Relaxed surfaces of CdGaAgTe3 (C2221)

Miller indices refer to the conventional cell with roughly a = 18.6 Å, b = 6.4 Å, c = 6.3 Å. A slab's termination, or an adsorbate's site, needn't be the most stable one. Unless it was free, the lattice is the bulk crystal's, which may come from another functional.

A (310) slab (6 Ag, 6 Cd, 6 Ga and 18 Te atoms), relaxed in r2SCAN+rVV10:
36
Lattice="6.3306 0 0 0 13.4005 0 0 0 25.6983" pbc="T T F"
Te 4.659 0.5 6.761
Te 4.573 9.683 7.118
Te 5.051 5.108 7.196
Ga 3.517 11.94 7.826
Ag 3.732 2.789 7.914
Cd 3.514 7.232 8.04
Ag 5.927 0.891 9.174
Cd 6.306 9.723 9.346
Te 1.515 12.076 9.444
Te 1.504 2.968 9.543
Ga 6.249 5.08 9.484
Te 1.352 7.308 9.735
Te 4.535 0.893 11.597
Te 4.69 5.156 11.639
Ga 3.051 3.067 11.684
Ag 3.191 7.489 11.836
Te 4.807 9.731 11.79
Cd 3.026 11.91 11.858
Cd 6.191 0.953 13.84
Te 1.641 3.131 13.909
Ag 0.026 5.374 13.862
Ga 6.216 9.795 14.014
Te 1.524 7.707 14.059
Te 1.37 11.97 14.102
Te 4.518 5.555 15.964
Ga 3.084 7.783 16.214
Te 4.669 9.895 16.156
Te 4.68 0.787 16.254
Cd 3.141 3.14 16.353
Ag 2.762 11.972 16.524
Cd 0.349 5.631 17.658
Ag 0.567 10.073 17.785
Ga 0.351 0.923 17.872
Te 1.885 7.755 18.502
Te 1.408 3.18 18.581
Te 1.494 12.363 18.937

A (310) slab (6 Ag, 6 Cd, 6 Ga and 18 Te atoms), relaxed in r2SCAN+rVV10:
36
Lattice="6.3306 0 0 0 13.4005 0 0 0 25.761" pbc="T T F"
Te 1.737 7.267 6.869
Te 1.42 2.644 6.982
Te 1.669 11.893 7.357
Cd 0.416 5.099 7.851
Ag 0.473 9.439 7.879
Ga 0.347 0.604 8.042
Ag 2.9 2.938 9.303
Cd 2.892 7.326 9.374
Te 4.581 9.629 9.475
Ga 3.173 11.819 9.512
Te 4.602 0.67 9.56
Te 4.689 5.079 9.701
Te 1.496 3.053 11.743
Cd 6.281 9.673 11.706
Te 1.642 11.931 11.657
Ag 6.293 0.746 11.777
Te 1.415 7.276 11.801
Ga 6.191 5.139 11.867
Ga 3.026 3.078 13.894
Te 4.58 0.941 13.96
Te 4.661 5.163 14.018
Ag 3.128 7.47 13.984
Te 4.807 9.687 14.104
Cd 3.116 11.944 14.055
Te 1.524 3.138 16.06
Te 1.437 7.547 16.201
Ga 0.008 9.798 16.249
Te 1.415 11.988 16.286
Cd 6.057 0.891 16.387
Ag 6.066 5.278 16.458
Ga 3.513 7.613 17.719
Cd 3.581 3.117 17.91
Ag 3.638 12.178 17.882
Te 4.835 9.724 18.404
Te 4.585 5.572 18.779
Te 4.902 0.949 18.892

A (011) slab (10 Ag, 10 Cd, 10 Ga and 30 Te atoms), relaxed in r2SCAN+rVV10:
60
Lattice="9.0323 0 0 0 18.5669 0 0 0 23.6463" pbc="T T F"
Te 0.014 2.949 6.696
Te 4.825 9.352 6.736
Te 4.451 15.54 7.037
Te 0.222 15.646 7.162
Te 4.626 2.917 7.445
Te 0.064 9.182 7.37
Cd 2.127 4.137 7.907
Cd 7.045 4.288 7.948
Ag 2.585 10.281 7.945
Ga 6.825 10.362 7.875
Ag 6.791 16.635 7.917
Ga 2.399 16.746 7.961
Ag 4.579 8.234 9.243
Ag 0.024 1.938 9.258
Te 2.344 6.429 9.474
Te 6.839 12.359 9.505
Cd 0.095 14.036 9.455
Cd 4.62 14.116 9.453
Te 2.303 0.175 9.594
Te 6.876 6.481 9.629
Ga 0.12 7.832 9.615
Te 6.833 0.157 9.671
Ga 4.593 1.537 9.654
Te 2.383 12.386 9.674
Te 0.096 3.088 11.819
Te 4.499 3.088 11.827
Cd 6.814 4.709 11.823
Cd 2.298 4.877 11.823
Te 0.144 9.34 11.815
Te 4.451 9.34 11.831
Ag 6.814 10.808 11.823
Ga 2.298 10.901 11.823
Te 4.688 15.644 11.842
Te 8.939 15.644 11.804
Ag 2.298 17.069 11.823
Ga 6.814 17.215 11.823
Te 6.795 0.157 13.975
Ga 0.002 1.537 13.993
Te 6.752 6.481 14.017
Ga 4.476 7.832 14.031
Te 2.212 12.386 13.972
Te 2.292 0.175 14.053
Te 6.788 12.359 14.142
Te 2.252 6.429 14.172
Cd 4.5 14.036 14.191
Cd 9.007 14.116 14.194
Ag 4.571 1.938 14.388
Ag 0.017 8.234 14.403
Cd 2.469 4.137 15.739
Cd 6.582 4.288 15.698
Ag 2.01 10.281 15.702
Ag 6.837 16.635 15.729
Ga 2.196 16.746 15.685
Ga 6.803 10.362 15.771
Te 9.002 2.917 16.202
Te 4.531 9.182 16.276
Te 4.373 15.646 16.484
Te 0.145 15.54 16.609
Te 8.803 9.352 16.911
Te 4.582 2.949 16.951

A (100) slab (4 Ag, 4 Cd, 4 Ga and 12 Te atoms), relaxed in r2SCAN+rVV10:
24
Lattice="6.3306 0 0 0 6.4426 0 0 0 32.7254" pbc="T T F"
Te 1.158 1.736 8.641
Te 5.173 4.707 8.641
Cd 3.165 0 8.792
Ag 3.165 3.221 9.992
Ga 0 0 10.27
Te 4.688 1.517 11.702
Te 1.643 4.926 11.702
Ga 3.165 0 13.223
Ag 0 3.221 13.175
Te 1.67 1.586 14.69
Te 4.66 4.856 14.69
Cd 0 0 16.292
Cd 3.165 3.221 16.434
Te 4.836 1.635 18.035
Te 1.495 4.808 18.035
Ga 0 3.221 19.503
Ag 3.165 0 19.55
Te 1.522 1.704 21.024
Te 4.808 4.738 21.024
Ga 3.165 3.221 22.455
Ag 0 0 22.733
Cd 0 3.221 23.933
Te 4.323 1.485 24.084
Te 2.007 4.957 24.084

A (510) slab (8 Ag, 8 Cd, 8 Ga and 24 Te atoms), relaxed in r2SCAN+rVV10:
48
Lattice="6.3306 0 0 0 18.5903 0 0 0 28.6683" pbc="T T F"
Te 5.208 0.081 7.678
Te 4.651 14.183 8.268
Cd 3.256 1.547 8.764
Ag 3.761 16.679 8.932
Te 1.168 3.096 9.373
Te 4.558 10.142 9.551
Ga 3.505 12.497 9.723
Ga 0.047 0.788 9.921
Ag 5.941 15.125 10.514
Te 1.535 17.252 10.465
Te 4.992 5.728 10.728
Cd 3.471 8.002 11.031
Ag 3.163 3.704 11.275
Te 1.504 13.02 11.261
Cd 6.291 10.704 11.717
Te 4.656 1.334 11.899
Ga 3.09 17.867 12.502
Te 1.3 8.426 12.651
Te 4.581 15.735 12.881
Ga 6.177 6.188 12.991
Te 1.591 4.29 13.551
Cd 3.061 13.465 13.604
Ag 6.325 2.078 14.039
Te 4.774 11.287 14.072
Ag 3.16 9.085 14.629
Te 1.609 18.467 14.596
Te 4.756 6.874 15.118
Cd 6.226 16.289 15.064
Ga 3.012 4.975 15.677
Te 1.416 14.019 15.787
Te 4.466 2.737 16.017
Ga 6.255 11.887 16.167
Te 1.491 9.83 16.769
Cd 3.125 0.46 16.952
Ag 6.329 7.46 17.393
Te 4.669 16.733 17.408
Cd 0.305 3.162 17.637
Te 1.826 5.436 17.94
Te 4.7 12.502 18.203
Ag 2.775 14.628 18.154
Ga 3.213 10.376 18.747
Ga 0.34 17.257 18.946
Te 1.393 1.021 19.117
Te 4.333 8.068 19.296
Ag 0.595 13.075 19.736
Cd 0.091 9.616 19.904
Te 1.485 15.571 20.401
Te 2.042 11.082 20.99
